Relaxed crystal structures

YMoSbO6 (P-421m), relaxed in r2SCAN+rVV10:
{"group": "P-42_1m", "cell": {"a": 5.353, "c": 8.902}, "sites": [["Y", "2a", 0, 0, 0], ["Mo", "2c", 0, 0.5, 0.6969], ["Sb", "2c", 0, 0.5, 0.2731], ["O", "4e", 0.3223, 0.8223, 0.4225], ["O", "4e", 0.1945, 0.6945, 0.121], ["O", "4e", 0.2115, 0.7115, 0.8046]]}

MgMoO3(SeO3) (P21), relaxed in r2SCAN+rVV10:
{"group": "P2_1", "cell": {"a": 4.914, "b": 5.148, "c": 8.759, "beta": 89.13}, "sites": [["Mg", "2a", 0.744, 0, 0.0372], ["Mo", "2a", 0.7538, 0.5065, 0.6763], ["Se", "2a", 0.7563, 0.4904, 0.2287], ["O", "2a", 0.9123, 0.2837, 0.5621], ["O", "2a", 0.5858, 0.7242, 0.5662], ["O", "2a", 0.959, 0.6622, 0.1037], ["O", "2a", 0.5375, 0.3416, 0.1061], ["O", "2a", 0.9774, 0.1886, 0.2093], ["O", "2a", 0.4984, 0.8322, 0.2072]]}

CaMoO3(SeO3) (P21), relaxed in r2SCAN+rVV10:
{"group": "P2_1", "cell": {"a": 5.321, "b": 5.465, "c": 8.577, "beta": 87.86}, "sites": [["Ca", "2a", 0.73, 0, 0.0017], ["Mo", "2a", 0.7607, 0.5064, 0.6733], ["Se", "2a", 0.7772, 0.4574, 0.2541], ["O", "2a", 0.9488, 0.3149, 0.5613], ["O", "2a", 0.5534, 0.6345, 0.5501], ["O", "2a", 0.8944, 0.6491, 0.1158], ["O", "2a", 0.553, 0.312, 0.1544], ["O", "2a", 1.0177, 0.2265, 0.2118], ["O", "2a", 0.4013, 0.8248, 0.1821]]}

CdMoO3(SeO3) (P21), relaxed in r2SCAN+rVV10:
{"group": "P2_1", "cell": {"a": 5.249, "b": 5.34, "c": 8.682, "beta": 87.06}, "sites": [["Cd", "2a", 0.7229, 0, -0.0028], ["Mo", "2a", 0.7538, 0.5132, 0.672], ["Se", "2a", 0.7796, 0.4739, 0.2481], ["O", "2a", 0.9513, 0.3208, 0.5619], ["O", "2a", 0.5436, 0.6438, 0.5523], ["O", "2a", 0.9095, 0.6629, 0.1074], ["O", "2a", 0.5639, 0.3086, 0.1474], ["O", "2a", 0.03, 0.2485, 0.2196], ["O", "2a", 0.4144, 0.8192, 0.1883]]}

LaMoBO6 (P21), relaxed in r2SCAN+rVV10:
{"group": "P2_1", "cell": {"a": 5.956, "b": 4.141, "c": 9.375, "beta": 99.4}, "sites": [["La", "2a", 0.6388, 0, 0.1978], ["Mo", "2a", 0.2115, 0.5855, 0.3551], ["B", "2a", 0.8849, 0.4205, 0.0039], ["O", "2a", 0.9304, 0.0934, 0.0278], ["O", "2a", 0.6742, 0.5223, 0.0064], ["O", "2a", 0.4421, 0.5004, 0.2552], ["O", "2a", 0.9268, 0.5044, 0.2683], ["O", "2a", 0.2626, 0.4979, 0.5405], ["O", "2a", 0.2219, 0.0071, 0.3391]]}
